Relaxed structures: I4/mmm In(001) on I41md TaP(001)

1 cell of In(001) on 1 of TaP(001), with [010] along [010]; the film is strained by +0.3% and +0.3% in the plane and −0.5% along its normal. The learned potential PET-MAD placed the film on the substrate, for up to three pairs of terminations. DFT then relaxed up to 6 Å on each side of the interface, with the rest of the substrate held and the rest of the film rigid, and the same atoms of each slab alone.

The interface (In5P5Ta5), relaxed in r2SCAN+rVV10:
15
Lattice="3.3177 0 0 0 3.3177 0 0 0 38.4" pbc="T T F"
P 1.663 1.647 7.164
Ta 0.007 3.304 8.079
P 0.003 1.648 10.017
Ta 1.66 3.307 10.984
P 0 0 12.859
Ta 1.659 1.659 13.803
P 1.658 0 15.685
Ta 3.317 1.659 16.632
P 1.658 1.661 18.526
Ta 3.316 0.002 19.45
In 1.658 1.665 21.504
In 1.641 1.656 24.366
In 3.301 3.317 26.678
In 1.643 1.653 29.023
In 3.302 3.316 31.369

The strained slab of I4/mmm In(001) alone (In5), relaxed in r2SCAN+rVV10:
5
Lattice="3.3177 0 0 0 3.3177 0 0 0 22.4" pbc="T T F"
In 3.277 3.29 6.335
In 1.627 1.643 8.804
In 3.3 0.006 11.194
In 1.643 1.659 13.539
In 3.302 0.004 15.885
